Relaxed structures from a DFT study of these cases:
- C on O's site with added F near the interface of amorphous SiO2 on amorphous InGaZnO4 (model 2)
- C on O's site near the interface of amorphous SiO2 on amorphous InGaZnO4 (model 2)

They can include metastable forms and reference structures, such as a clean host or a free molecule. Learned potentials proposed many of the starting structures, and made any amorphous part.

A periodic cell (CGa20In20O149Si35Zn20, charge +1, net moment 1 μB), relaxed in r2SCAN:
245
Lattice="11 0 0 0 11 0 0 0 26.7144" pbc="T T T"
In 8.314 5.703 0.036
O 1.272 6.983 0.019
In 10.962 9.101 0.045
Zn 8.943 1.133 0.242
O 6.943 1.391 0.183
O 3.528 9.09 0.181
Zn 10.639 3.437 0.566
O 7.193 3.914 0.554
O 6.703 6.883 0.71
O 6.809 9.455 0.915
Zn 5.857 0.101 1.007
O 9.727 10.563 1.006
Ga 2.506 10.564 1.109
Zn 2.698 7.632 1.267
O 9.805 7.816 1.263
Zn 2.284 2.626 1.677
O 3.961 6.278 1.681
Zn 10.97 6.316 1.69
O 4.18 0.095 1.806
O 9.465 2.402 1.772
O 1.422 9.187 1.776
O 0.914 4.178 1.907
O 9.1 5.359 2.029
O 1.575 0.908 2.122
In 8.552 9.203 2.261
Zn 10.522 0.771 2.444
In 7.888 3.5 2.63
In 5.743 6.704 2.567
O 1.391 6.812 2.945
O 3.376 3.362 3.023
In 2.854 5.336 3.216
O 6.543 2.081 3.371
O 7.46 7.718 3.416
Ga 4.475 10.311 3.48
O 8.859 10.857 3.518
O 6.795 5.157 3.638
Ga 1.49 8.574 3.599
Ga 8.6 6.112 3.741
O 3.427 8.812 3.713
In 0.099 3.684 3.769
O 6.266 10.236 3.814
Zn 4.75 2.458 4.009
Zn 1.876 0.873 4.237
O 0.135 1.707 4.232
Ga 7.304 0.713 4.382
O 9.2 4.177 4.385
O 4.454 6.349 4.371
O 3.799 0.691 4.505
O 0.779 10.048 4.517
O 9.895 6.999 4.639
Zn 10.008 0.184 5.104
O 1.517 4.725 5.091
Zn 6.856 8.712 5.112
Ga 5.737 5.253 5.309
Ga 3.66 7.782 5.413
O 1.732 7.844 5.531
O 8.556 1.441 5.599
O 4.557 3.738 5.593
O 4.957 9.057 6.019
Ga 2.752 3.703 6.129
In 0.192 6.382 6.086
O 8.194 9.692 6.144
O 6.603 6.848 6.161
O 6.116 1.064 6.282
O 2.304 1.911 6.282
Ga 0.974 9.528 6.34
In 8.989 3.324 6.378
O 7.036 4.329 6.386
In 4.311 0.095 6.514
O 10.882 0.031 6.89
O 3.937 6.635 6.915
O 2.53 10.136 7.083
Zn 6.075 2.825 7.185
O 9.525 5.34 7.172
Zn 7.822 0.482 7.261
Ga 0.829 1.529 7.345
Ga 7.727 5.904 7.303
O 10.825 8.4 7.436
O 10.787 3.01 7.491
Zn 5.417 7.804 7.525
Ga 9.02 8.929 7.55
O 2.73 4.157 7.918
O 7.993 2.33 8.148
O 1.008 6.131 8.175
Ga 2.91 6.018 8.28
O 8.224 7.49 8.385
O 4.3 0.677 8.634
Zn 10.912 4.575 8.598
Zn 3.319 2.57 8.847
O 8.361 10.206 8.816
O 5.33 3.217 8.945
O 7.203 5.304 9.045
O 1.626 1.348 9.088
Ga 0.636 7.839 9.143
O 2.542 8.017 9.121
In 2.682 10.33 9.116
O 5.364 8.538 9.256
O 4.145 5.967 9.715
Ga 8.655 2.76 9.786
Ga 5.61 4.821 9.844
Ga 8.7 6.234 9.81
O 0.583 9.695 9.97
Zn 9.829 10.607 10.049
In 5.483 1.475 10.239
O 9.522 4.454 10.174
In 7.113 9.033 10.239
O 9.965 1.54 10.271
O 10.348 7.129 10.286
Ga 4.037 7.788 10.406
Ga 0.71 1.959 10.587
O 3.689 2.464 10.857
O 1.081 3.754 10.999
O 7.401 2.206 11.086
O 3.342 9.907 11.063
O 7.785 7.136 11.176
O 6.086 10.72 11.3
O 8.776 9.728 11.574
Ga 2.809 3.738 11.733
O 5.856 4.752 11.681
O 2.396 7.535 11.668
Zn 10.559 4.79 11.925
In 1.424 9.911 11.889
O 5.154 7.969 11.994
O 1.035 1 12.143
O 3.238 5.607 12.253
In 9.529 7.791 12.316
In 7.697 0.456 12.447
C 2.283 6.518 12.386
Zn 6.908 3.445 12.62
In 6.485 6.453 12.74
In 4.586 9.837 12.753
O 0.383 8.753 13.44
O 6.289 1.889 13.543
O 2.566 3.408 13.507
O 8.035 4.761 13.534
Zn 0.608 6.557 13.533
O 10.359 3.583 13.619
O 9.165 0.781 13.795
O 2.538 10.076 13.803
In 0.848 2.101 13.889
O 7.984 7.555 13.86
O 5.778 10.517 14.248
In 3.345 5.043 14.452
O 5.19 6.13 14.461
Si 9.139 4.161 14.574
Si 1.199 9.633 14.598
Si 5.724 1.039 14.811
O 0.228 10.896 14.956
Si 9.575 10.957 15.101
O 4.212 1.478 15.233
O 8.828 9.54 15.234
O 1.93 6.312 15.323
Si 8.032 8.143 15.367
O 8.391 3.042 15.458
O 1.647 2.33 15.714
O 9.807 5.158 15.7
O 3.888 8.035 15.692
Si 5.228 7.134 15.771
O 6.474 8.128 15.847
O 1.382 8.801 15.951
O 6.68 1.201 16.116
Si 3.169 2.296 16.148
O 3.861 3.879 16.228
Si 2.412 7.591 16.228
O 9.287 0.78 16.454
Si 8.098 1.872 16.524
O 8.801 7.331 16.522
O 5.106 6.103 17.013
Si 9.339 5.917 17.076
Si 4.661 4.629 17.499
O 3.149 1.802 17.668
O 2.528 7.371 17.797
O 5.939 3.771 17.899
O 8.184 5.098 17.86
O 8.117 2.451 18.026
O 10.508 6.216 18.153
O 0.722 0.676 18.416
Si 7.439 3.823 18.527
O 3.636 4.736 18.709
Si 1.99 1.668 18.787
O 1.375 3.099 19.222
O 9.839 9.686 19.275
Si 2.542 7.826 19.351
O 2.977 9.36 19.573
Si 10.821 10.968 19.584
Si 10.8 6.499 19.739
O 1.074 7.474 19.897
O 2.86 1.008 19.983
O 7.413 3.874 20.132
Si 3.761 5.337 20.22
O 3.601 6.932 20.154
O 9.881 1.063 20.343
O 0.069 5.055 20.444
O 9.616 7.348 20.465
Si 1.198 3.895 20.625
Si 9.235 8.92 20.625
Si 2.52 10.552 20.587
O 0.922 10.449 20.666
O 5.223 5.109 20.777
O 7.641 8.99 20.969
O 2.59 4.617 21.054
Si 6.521 4.401 21.386
O 0.89 2.773 21.743
Si 9.33 0.538 21.786
O 9.763 9.926 21.845
O 7.707 0.489 21.859
O 3.14 10.494 22.044
O 7.343 5.487 22.214
Si 7.182 9.967 22.215
O 5.97 3.178 22.281
O 5.591 9.816 22.314
O 9.956 1.474 22.942
Si 4.38 10.581 23.049
Si 0.386 2.216 23.163
O 8.808 7.414 23.349
O 4.913 1.057 23.413
O 9.617 5.005 23.377
Si 8.252 5.89 23.485
Si 5.351 2.585 23.632
O 7.792 9.72 23.708
O 1.318 1.174 24.004
O 3.981 3.321 24.171
O 0.429 3.453 24.192
O 0.935 5.98 24.337
Si 8.851 8.674 24.369
O 3.858 9.895 24.403
Si 10.757 4.875 24.485
O 6.474 2.787 24.792
O 10.287 9.197 24.817
O 7.514 5.621 24.867
O 3.155 7.347 24.915
Si 3.983 8.656 25.414
Si 2.044 6.304 25.471
O 5.563 8.313 25.466
Si 1.157 1.237 25.628
Si 3.459 3.457 25.694
O 8.154 8.172 25.773
O 2.774 4.896 25.92
O 10.19 4.883 26.032
O 10.731 1.788 26.166
O 2.338 2.327 26.214
O 1.5 10.784 26.248
Si 6.338 2.848 26.408
Si 6.741 8.244 26.54
O 4.724 3.094 26.682

A periodic cell (CGa20In20O149Si35Zn20, charge +2), relaxed in r2SCAN:
245
Lattice="11 0 0 0 11 0 0 0 26.7144" pbc="T T T"
In 0.005 9.01 0.029
In 8.424 5.791 0.081
O 3.544 9.013 0.143
Zn 9.053 1.137 0.219
O 7.021 1.45 0.166
O 7.267 3.945 0.54
Zn 10.77 3.498 0.561
O 6.719 6.892 0.751
Zn 5.902 0.15 0.911
O 6.792 9.459 0.903
O 9.755 10.518 0.988
Ga 2.571 10.481 1.071
Zn 2.689 7.515 1.198
O 9.739 7.774 1.256
Zn 2.411 2.518 1.683
O 3.968 6.195 1.711
O 4.254 0.022 1.77
O 9.615 2.405 1.823
O 1.463 9.14 1.786
O 1.079 4.056 1.965
O 1.653 0.82 2.131
O 9.105 5.303 2.088
In 8.494 9.186 2.236
Zn 10.731 6.54 2.304
Zn 10.607 0.667 2.409
In 7.913 3.413 2.553
In 5.736 6.63 2.595
O 1.493 6.796 2.954
O 3.473 3.245 3.081
In 2.837 5.197 3.17
O 6.634 1.981 3.361
Ga 4.593 10.222 3.425
O 7.471 7.611 3.464
O 8.961 10.743 3.543
Ga 1.667 8.562 3.585
In 0.033 3.525 3.663
O 6.779 5.04 3.661
O 3.57 8.706 3.701
Ga 8.511 5.962 3.803
O 6.382 10.137 3.781
Zn 4.86 2.356 4.029
Zn 1.963 0.811 4.189
O 0.2 1.596 4.257
Ga 7.39 0.621 4.382
O 9.174 4.03 4.383
O 10.051 6.771 4.388
O 3.883 0.582 4.464
O 4.48 6.202 4.455
O 0.978 9.977 4.58
Zn 10.133 0.057 5.108
O 1.529 4.601 5.062
Zn 6.909 8.636 5.133
Ga 5.805 5.121 5.358
Ga 3.742 7.665 5.441
O 8.644 1.251 5.636
O 1.814 7.729 5.554
O 4.634 3.608 5.662
In 0.278 6.272 5.976
O 5.039 8.949 5.982
Ga 2.789 3.576 6.065
O 6.176 0.924 6.199
O 6.722 6.73 6.228
O 8.3 9.462 6.225
O 2.4 1.77 6.292
In 9.055 3.147 6.356
O 7.136 4.215 6.437
Ga 1.154 9.46 6.403
In 4.324 0.023 6.467
O 0 10.905 6.89
O 9.692 5.194 7.014
O 3.934 6.643 7.068
Zn 7.82 0.263 7.247
Zn 6.127 2.668 7.19
Ga 7.893 5.778 7.323
O 2.712 9.891 7.277
Ga 0.908 1.407 7.373
O 10.822 2.871 7.51
Zn 5.537 7.694 7.521
O 10.98 8.333 7.463
Ga 9.13 8.781 7.674
O 2.665 4.068 7.85
O 7.97 2.137 8.098
Ga 2.94 5.845 8.346
O 1.056 6.127 8.476
O 8.743 7.165 8.48
O 4.468 0.689 8.558
Zn 0.01 4.46 8.556
Zn 3.295 2.458 8.786
O 5.387 3.156 8.924
O 8.32 10.001 8.866
O 7.016 5.461 9.013
O 5.423 8.771 9.031
O 1.689 1.25 9.056
Ga 0.82 7.905 9.123
In 3.602 9.842 9.187
Ga 8.547 2.553 9.748
O 2.601 7.979 9.668
O 4.038 5.785 9.844
Ga 5.556 4.718 9.865
Ga 8.51 6.051 9.982
O 9.301 4.289 10.092
Zn 9.678 10.561 10.135
O 9.961 1.456 10.165
O 0.106 9.174 10.31
In 5.317 1.501 10.355
In 6.892 9.041 10.406
Ga 0.743 1.863 10.466
O 3.661 2.717 10.759
O 1.012 3.691 10.778
O 7.316 2.176 11.113
O 10.62 6.153 11.134
O 3.304 10.622 11.079
Ga 3.654 7.179 11.165
O 7.912 7.248 11.218
O 5.908 10.752 11.334
Ga 2.708 3.972 11.612
O 5.954 4.847 11.673
O 8.476 9.943 11.657
Zn 10.387 4.173 11.777
O 5.289 7.983 11.848
In 1.463 10 11.769
O 0.831 1.024 12.088
O 2.999 5.725 12.25
C 10.832 6.824 12.175
O 2.728 8.319 12.433
In 7.384 0.504 12.626
Zn 6.95 3.501 12.614
In 9.42 8.391 12.605
In 6.618 6.502 12.774
In 4.312 9.813 12.788
Zn 1.476 7.033 13.234
O 2.613 3.442 13.374
O 8.171 4.798 13.442
O 0.31 9.208 13.441
O 6.099 2.083 13.552
O 10.417 3.563 13.604
O 8.963 0.81 13.843
In 1.052 2.059 13.855
O 2.434 10.663 13.884
O 8.01 7.593 13.973
O 5.659 10.681 14.138
In 3.445 5.101 14.289
O 5.264 6.291 14.438
Si 9.203 4.175 14.566
Si 1.159 9.999 14.599
Si 5.559 1.181 14.802
O 0.139 0.19 15.084
O 2.13 6.574 15.078
Si 9.49 0.079 15.153
O 8.926 9.56 15.224
O 4.074 1.606 15.257
O 8.371 3.091 15.424
Si 8.086 8.204 15.48
O 3.991 8.297 15.62
O 1.595 2.618 15.701
O 9.822 5.189 15.688
Si 5.261 7.3 15.756
O 1.445 9.019 15.838
O 6.535 8.254 15.938
O 6.543 1.34 16.08
Si 2.496 7.827 16.09
Si 3.098 2.5 16.176
O 3.845 4.052 16.181
O 9.087 0.8 16.524
Si 7.974 1.963 16.52
O 8.879 7.381 16.589
O 5.047 6.277 16.984
Si 9.387 5.931 17.087
Si 4.622 4.798 17.47
O 3.098 1.994 17.683
O 2.536 7.518 17.653
O 8.191 5.163 17.848
O 5.904 3.948 17.861
O 8.004 2.539 18.014
O 10.559 6.179 18.162
O 0.706 0.806 18.422
Si 7.388 3.934 18.525
O 3.607 4.853 18.69
Si 1.969 1.794 18.821
Si 2.554 7.935 19.229
O 1.356 3.214 19.279
O 9.842 9.787 19.26
O 2.967 9.473 19.47
Si 10.823 0.064 19.584
Si 10.831 6.561 19.732
O 1.102 7.548 19.794
O 2.863 1.1 19.978
O 3.623 7.059 20.044
O 7.369 3.975 20.125
Si 3.759 5.468 20.198
O 9.892 1.144 20.375
O 9.648 7.432 20.425
O 0.082 5.163 20.524
Si 2.535 10.623 20.544
Si 9.259 8.997 20.605
O 0.937 10.524 20.642
Si 1.215 4.008 20.684
O 5.215 5.241 20.776
O 7.669 9.056 20.961
O 2.607 4.758 21.065
Si 6.48 4.478 21.392
Si 9.366 0.589 21.816
O 0.946 2.869 21.798
O 9.796 9.976 21.842
O 7.744 0.54 21.917
O 3.171 10.508 21.994
O 5.906 3.233 22.244
Si 7.213 10.01 22.225
O 7.317 5.505 22.278
O 5.623 9.866 22.311
O 10.022 1.499 22.974
Si 4.39 10.613 23.025
Si 0.444 2.252 23.194
O 4.889 1.099 23.402
O 9.607 4.972 23.404
O 8.835 7.399 23.377
Si 8.259 5.883 23.53
Si 5.336 2.625 23.609
O 7.812 9.716 23.714
O 1.391 1.208 24.021
O 3.985 3.37 24.178
O 0.462 3.462 24.253
O 0.942 5.992 24.264
Si 8.864 8.671 24.377
O 3.889 9.912 24.384
Si 10.774 4.886 24.49
O 6.485 2.816 24.754
O 3.217 7.334 24.79
O 10.297 9.2 24.829
O 7.557 5.637 24.937
Si 2.06 6.355 25.373
O 5.589 8.294 25.44
Si 4.009 8.639 25.355
Si 1.232 1.244 25.644
Si 3.487 3.517 25.704
O 8.169 8.179 25.795
O 2.761 4.945 25.911
O 10.245 4.912 26.049
O 10.815 1.802 26.209
O 2.412 2.341 26.247
O 1.555 10.781 26.246
Si 6.393 2.907 26.37
Si 6.739 8.229 26.538
O 1.308 7.125 26.587
O 4.781 3.172 26.675

A periodic cell (CGa20In20O149Si35Zn20, charge +2), relaxed in r2SCAN:
245
Lattice="11 0 0 0 11 0 0 0 26.7144" pbc="T T T"
In 8.338 5.743 0.084
O 1.292 6.973 0.067
In 10.959 9.088 0.062
Zn 8.948 1.129 0.247
O 6.96 1.414 0.186
O 3.513 9.104 0.158
Zn 10.64 3.424 0.591
O 7.21 3.935 0.573
O 6.705 6.906 0.74
O 6.798 9.471 0.922
Zn 5.862 0.134 1.016
O 9.715 10.55 1.02
Ga 2.504 10.557 1.112
Zn 2.723 7.664 1.28
O 9.786 7.785 1.265
Zn 2.27 2.62 1.684
O 3.946 6.297 1.732
Zn 10.991 6.297 1.673
O 4.181 0.066 1.814
O 9.476 2.402 1.818
O 1.426 9.176 1.808
O 0.903 4.185 1.946
O 1.557 0.896 2.123
O 9.103 5.353 2.115
In 8.524 9.197 2.256
Zn 10.496 0.751 2.467
In 7.883 3.502 2.637
In 5.745 6.691 2.592
O 3.36 3.366 3.026
O 1.317 6.796 3.03
In 2.809 5.336 3.233
O 6.547 2.068 3.357
O 7.478 7.691 3.447
Ga 4.488 10.257 3.478
Ga 1.484 8.562 3.638
O 8.876 10.814 3.556
O 6.777 5.132 3.654
O 3.417 8.769 3.719
In 0.069 3.659 3.789
Ga 8.608 6.095 3.825
O 6.29 10.22 3.764
Zn 4.742 2.429 3.956
Zn 1.861 0.82 4.185
O 0.147 1.687 4.258
Ga 7.296 0.712 4.399
O 4.413 6.306 4.426
O 3.779 0.664 4.452
O 9.206 4.183 4.482
O 0.827 10.024 4.607
O 9.786 6.944 4.917
Zn 10.035 0.157 5.136
O 1.505 4.683 5.12
Zn 6.867 8.735 5.096
Ga 5.705 5.171 5.278
Ga 3.646 7.768 5.443
O 8.582 1.424 5.597
O 4.542 3.673 5.582
O 1.716 7.817 5.601
O 4.946 9.077 5.948
Ga 2.741 3.637 6.116
O 6.568 6.821 6.133
O 6.116 0.991 6.187
In 0.221 6.34 6.21
O 8.214 9.616 6.195
O 2.37 1.823 6.334
In 9.004 3.3 6.448
O 7.01 4.264 6.375
In 4.213 0.151 6.463
Ga 1.022 9.507 6.461
O 10.922 0.012 6.923
O 3.92 6.719 7.026
Zn 7.816 0.402 7.225
Zn 6.091 2.706 7.185
Ga 7.569 5.841 7.289
O 2.607 9.962 7.266
Ga 0.85 1.514 7.387
O 10.879 3.086 7.402
O 9.379 5.409 7.525
Zn 5.476 7.841 7.461
O 10.855 8.405 7.628
Ga 9.022 8.877 7.631
O 2.742 4.125 7.896
O 7.999 2.238 8.088
O 1.062 6.128 8.215
Ga 2.95 5.95 8.329
O 4.373 0.68 8.537
O 8.127 7.559 8.594
Zn 3.287 2.503 8.831
Zn 0.176 4.422 8.797
O 8.386 10.212 8.833
O 5.391 3.066 8.947
O 7.005 5.361 9.034
O 1.587 1.45 9.1
O 5.325 8.745 9.077
In 3.51 9.8 9.129
Ga 0.705 7.85 9.301
Ga 8.77 5.898 9.502
O 2.59 7.838 9.584
Ga 8.566 2.576 9.767
O 4.071 5.712 9.837
Ga 5.578 4.606 9.919
O 9.459 4.184 10.061
In 7.081 8.935 10.147
Zn 9.841 10.525 10.078
O 10.479 6.715 10.21
O 9.917 1.432 10.286
In 5.229 1.383 10.373
O 0.416 9.439 10.385
Ga 0.636 2.026 10.535
O 3.696 2.804 10.8
O 0.997 3.865 10.813
Ga 3.858 7.159 11.034
O 3.575 10.769 11.008
O 7.291 2.165 11.077
O 6.143 10.66 11.217
O 8.483 6.594 11.274
Ga 2.715 4.08 11.595
C 9.976 6.576 11.553
O 8.613 9.713 11.574
O 5.641 7.822 11.686
O 5.881 4.773 11.752
In 1.741 10.246 11.811
Zn 10.418 4.661 11.94
O 0.941 1.163 12.118
O 2.91 5.889 12.242
O 3.072 8.454 12.223
In 7.633 0.468 12.419
Zn 6.881 3.394 12.639
In 4.705 9.73 12.575
In 6.879 6.348 12.735
In 9.763 8.397 12.681
Zn 1.903 7.33 13.274
O 2.647 3.558 13.371
O 6.237 1.842 13.507
O 0.661 8.904 13.527
O 10.399 3.537 13.606
O 8.043 4.632 13.633
O 9.07 0.624 13.806
O 2.54 10.639 13.822
In 1.057 2.196 13.867
O 8.277 7.429 13.924
O 5.725 10.48 14.17
In 3.579 5.132 14.271
O 5.351 6.327 14.349
Si 9.204 4.048 14.629
Si 1.355 9.959 14.641
Si 5.663 0.991 14.773
O 0.237 0.081 15.008
O 2.285 6.637 15.095
Si 9.602 10.927 15.129
O 4.201 1.537 15.218
O 9.196 9.356 15.155
Si 8.272 8.043 15.428
O 8.503 2.881 15.485
O 1.719 2.551 15.702
O 9.863 5.046 15.746
Si 5.425 7.258 15.718
O 4.175 8.277 15.729
O 6.716 8.196 15.822
O 1.693 9.096 15.948
O 6.621 1.154 16.074
Si 3.238 2.442 16.136
O 3.985 3.999 16.132
Si 2.676 7.838 16.171
O 9.148 0.577 16.517
Si 8.044 1.759 16.548
O 8.934 7.234 16.629
O 5.271 6.177 16.912
Si 9.462 5.796 17.146
Si 4.767 4.731 17.432
O 3.203 1.971 17.659
O 2.663 7.45 17.709
O 5.999 3.831 17.876
O 8.318 4.982 17.937
O 8.05 2.339 18.043
O 10.643 6.111 18.196
O 0.784 0.775 18.382
Si 7.473 3.753 18.562
O 3.714 4.859 18.619
Si 2.05 1.766 18.777
O 9.91 9.756 19.24
O 1.423 3.174 19.26
Si 2.652 7.89 19.278
Si 10.895 0.037 19.547
O 3.069 9.428 19.499
Si 10.918 6.527 19.757
O 1.186 7.52 19.811
O 2.939 1.07 19.937
O 3.708 7.004 20.096
O 7.439 3.777 20.167
Si 3.865 5.408 20.152
O 9.963 1.126 20.328
O 9.733 7.411 20.436
Si 2.606 10.607 20.527
O 0.191 5.137 20.557
Si 9.327 8.977 20.594
O 1.008 10.497 20.604
Si 1.31 3.962 20.674
O 5.335 5.16 20.682
O 7.733 9.029 20.948
O 2.731 4.67 21.018
Si 6.543 4.38 21.386
O 7.785 0.523 21.848
Si 9.409 0.585 21.765
O 1.028 2.847 21.807
O 9.856 9.978 21.817
O 3.223 10.533 21.986
O 7.373 5.433 22.248
Si 7.26 9.999 22.195
O 5.892 3.204 22.279
O 5.669 9.845 22.302
O 10.029 1.526 22.919
Si 4.434 10.582 23.027
Si 0.455 2.254 23.186
O 9.626 4.984 23.434
O 8.807 7.396 23.363
O 4.948 1.049 23.455
Si 8.261 5.871 23.522
Si 5.337 2.593 23.648
O 7.867 9.741 23.689
O 1.355 1.189 24.036
O 3.957 3.299 24.204
O 0.459 3.459 24.258
O 3.865 9.857 24.345
O 0.936 5.988 24.383
Si 8.871 8.662 24.372
Si 10.769 4.875 24.537
O 6.472 2.828 24.795
O 10.318 9.15 24.832
O 7.532 5.632 24.916
O 3.164 7.327 24.938
Si 3.982 8.655 25.396
Si 2.055 6.295 25.507
O 5.561 8.315 25.474
Si 1.159 1.236 25.653
Si 3.462 3.448 25.73
O 8.151 8.198 25.782
O 2.776 4.887 25.966
O 10.207 4.896 26.093
O 10.73 1.782 26.196
O 2.342 2.319 26.268
O 1.484 10.776 26.266
Si 6.354 2.876 26.412
Si 6.737 8.258 26.546
O 4.739 3.098 26.708

A periodic cell (CGa20In20O149Si35Zn20, charge +2), relaxed in r2SCAN:
245
Lattice="11 0 0 0 11 0 0 0 26.7144" pbc="T T T"
In 10.996 9.023 0.029
In 8.435 5.812 0.092
O 3.531 9.029 0.145
Zn 9.045 1.152 0.217
O 7.018 1.469 0.157
O 7.265 3.968 0.543
Zn 10.762 3.509 0.558
O 6.729 6.914 0.747
Zn 5.899 0.176 0.914
O 6.784 9.481 0.903
O 9.745 10.53 0.987
Ga 2.557 10.493 1.074
Zn 2.67 7.54 1.212
O 9.732 7.781 1.254
Zn 2.393 2.526 1.672
O 3.964 6.226 1.691
O 4.243 0.041 1.76
O 9.605 2.418 1.818
O 1.45 9.155 1.802
O 1.069 4.072 1.957
O 1.636 0.831 2.13
O 9.113 5.316 2.1
In 8.486 9.2 2.235
Zn 10.725 6.559 2.321
Zn 10.59 0.682 2.412
In 7.907 3.426 2.556
In 5.733 6.646 2.579
O 3.494 3.273 3.014
O 1.486 6.813 2.964
In 2.834 5.212 3.148
O 6.63 1.976 3.334
Ga 4.578 10.239 3.413
O 7.478 7.623 3.457
O 8.95 10.755 3.549
O 6.768 5.052 3.633
Ga 1.643 8.579 3.615
In 0.023 3.552 3.658
O 3.548 8.736 3.714
Ga 8.509 5.973 3.819
O 6.364 10.145 3.774
Zn 4.85 2.363 3.975
Zn 1.939 0.809 4.188
O 0.193 1.623 4.254
O 3.863 0.604 4.444
Ga 7.376 0.631 4.384
O 9.164 4.042 4.389
O 4.449 6.224 4.428
O 10.06 6.757 4.431
O 0.935 9.996 4.604
O 1.536 4.589 5.041
Zn 10.131 0.097 5.113
Zn 6.884 8.652 5.118
Ga 5.763 5.12 5.31
Ga 3.728 7.689 5.445
O 8.635 1.278 5.63
O 4.618 3.599 5.598
O 1.795 7.769 5.566
Ga 2.79 3.564 6.043
In 0.31 6.245 6.012
O 5.023 8.972 6.003
O 6.688 6.733 6.142
O 6.167 0.917 6.181
O 8.254 9.487 6.236
O 2.4 1.761 6.308
In 4.291 0.045 6.444
In 9.065 3.168 6.369
O 7.096 4.202 6.38
Ga 1.103 9.477 6.441
O 10.986 10.961 6.913
O 3.977 6.644 7.046
O 9.605 5.22 7.054
Zn 7.823 0.291 7.239
Zn 6.129 2.659 7.151
Ga 7.796 5.761 7.261
O 2.679 9.91 7.273
Ga 0.905 1.456 7.401
O 10.846 2.946 7.527
Zn 5.566 7.689 7.512
O 10.91 8.4 7.571
Ga 9.063 8.768 7.674
O 2.769 4.054 7.822
O 7.992 2.168 8.082
O 1.083 6.148 8.132
Ga 2.932 5.848 8.273
O 4.444 0.633 8.54
O 8.493 7.187 8.456
Zn 10.915 4.574 8.591
Zn 3.314 2.456 8.777
O 5.397 3.02 8.898
O 6.755 5.423 8.927
O 8.329 10.019 8.885
O 1.664 1.36 9.115
O 5.427 8.687 9.086
In 3.615 9.784 9.142
Ga 0.777 7.909 9.188
O 2.599 7.948 9.601
Ga 8.477 2.616 9.756
Ga 5.371 4.552 9.908
O 3.886 5.7 9.893
Ga 8.218 5.96 9.882
O 9.218 4.374 10.087
Zn 9.724 10.606 10.108
O 9.88 1.516 10.207
In 5.207 1.399 10.39
O 0.039 6.551 10.416
In 6.985 9.002 10.368
O 0.232 9.377 10.354
Ga 0.624 2.009 10.453
O 3.796 2.998 10.757
O 0.917 3.816 10.785
O 3.478 10.776 11.022
O 7.246 2.174 11.099
Ga 3.672 7.184 11.1
O 7.991 7.183 11.202
O 6.025 10.689 11.329
Ga 2.609 4.101 11.569
O 5.968 4.868 11.649
C 10.641 6.472 11.606
O 8.586 9.875 11.664
In 1.596 10.216 11.732
O 5.337 7.908 11.841
Zn 10.37 4.516 11.942
O 0.848 1.145 12.064
O 2.756 5.893 12.29
O 2.817 8.475 12.26
In 9.642 8.282 12.437
In 7.492 0.507 12.555
Zn 6.857 3.475 12.618
In 4.462 9.792 12.699
In 6.701 6.475 12.791
O 2.555 3.518 13.329
Zn 1.667 7.34 13.306
O 6.132 1.991 13.546
O 8.072 4.753 13.515
O 0.444 8.937 13.536
O 10.33 3.519 13.639
O 2.409 10.649 13.794
O 8.97 0.825 13.86
In 0.983 2.136 13.851
O 8.252 7.521 13.887
O 5.659 10.603 14.164
In 3.391 5.119 14.296
O 5.231 6.255 14.377
Si 9.135 4.131 14.61
Si 1.204 9.967 14.603
Si 5.584 1.105 14.801
O 0.138 0.135 14.991
Si 9.494 0.056 15.146
O 2.138 6.647 15.113
O 4.102 1.585 15.239
O 8.963 9.541 15.228
Si 8.195 8.139 15.395
O 8.306 3.064 15.479
O 4.064 8.282 15.641
O 1.626 2.603 15.681
O 9.807 5.133 15.713
Si 5.309 7.25 15.701
O 6.615 8.161 15.748
O 1.581 9.12 15.913
O 6.555 1.241 16.096
Si 3.129 2.48 16.157
O 3.862 4.042 16.165
Si 2.569 7.871 16.15
O 9.131 0.787 16.524
Si 7.965 1.902 16.552
O 8.904 7.343 16.581
O 5.129 6.238 16.942
Si 9.39 5.894 17.107
Si 4.652 4.782 17.457
O 3.113 1.986 17.668
O 2.606 7.526 17.697
O 5.907 3.907 17.883
O 8.199 5.117 17.869
O 7.986 2.475 18.048
O 10.563 6.16 18.177
O 0.722 0.8 18.411
Si 7.395 3.887 18.545
O 3.623 4.893 18.661
Si 1.981 1.793 18.807
O 1.367 3.214 19.261
Si 2.579 7.941 19.275
O 9.86 9.782 19.257
O 2.998 9.476 19.511
Si 10.837 0.064 19.577
Si 10.846 6.56 19.741
O 1.11 7.557 19.789
O 2.878 1.11 19.968
O 7.395 3.941 20.145
O 3.628 7.054 20.1
Si 3.783 5.46 20.189
O 9.902 1.147 20.358
O 9.661 7.433 20.43
O 0.118 5.167 20.535
Si 9.269 9 20.604
O 0.951 10.536 20.64
Si 2.549 10.644 20.559
Si 1.239 3.997 20.677
O 5.25 5.229 20.735
O 2.645 4.721 21.049
O 7.676 9.062 20.953
Si 6.495 4.469 21.394
Si 9.37 0.598 21.8
O 0.962 2.857 21.785
O 9.803 9.986 21.834
O 7.748 0.55 21.89
O 3.175 10.555 22.013
O 5.895 3.237 22.245
Si 7.215 10.023 22.212
O 7.315 5.506 22.284
O 5.623 9.883 22.3
O 10.02 1.513 22.957
Si 4.402 10.629 23.037
Si 0.445 2.258 23.185
O 4.915 1.105 23.433
O 9.609 4.996 23.398
O 8.822 7.421 23.369
Si 8.259 5.902 23.533
Si 5.338 2.64 23.62
O 7.816 9.742 23.702
O 1.383 1.214 24.018
O 3.979 3.378 24.178
O 0.461 3.475 24.234
O 0.943 6.005 24.265
Si 8.862 8.693 24.371
O 3.89 9.918 24.385
Si 10.774 4.899 24.485
O 6.491 2.856 24.755
O 3.214 7.344 24.796
O 10.298 9.213 24.822
O 7.568 5.663 24.945
Si 2.056 6.367 25.38
O 5.583 8.306 25.444
Si 4.003 8.649 25.363
Si 1.223 1.253 25.642
Si 3.482 3.527 25.705
O 8.165 8.213 25.79
O 2.754 4.954 25.913
O 10.245 4.92 26.042
O 10.806 1.816 26.2
O 2.406 2.348 26.241
O 1.542 10.79 26.247
Si 6.393 2.931 26.372
Si 6.739 8.251 26.537
O 1.3 7.139 26.589
O 4.779 3.186 26.671
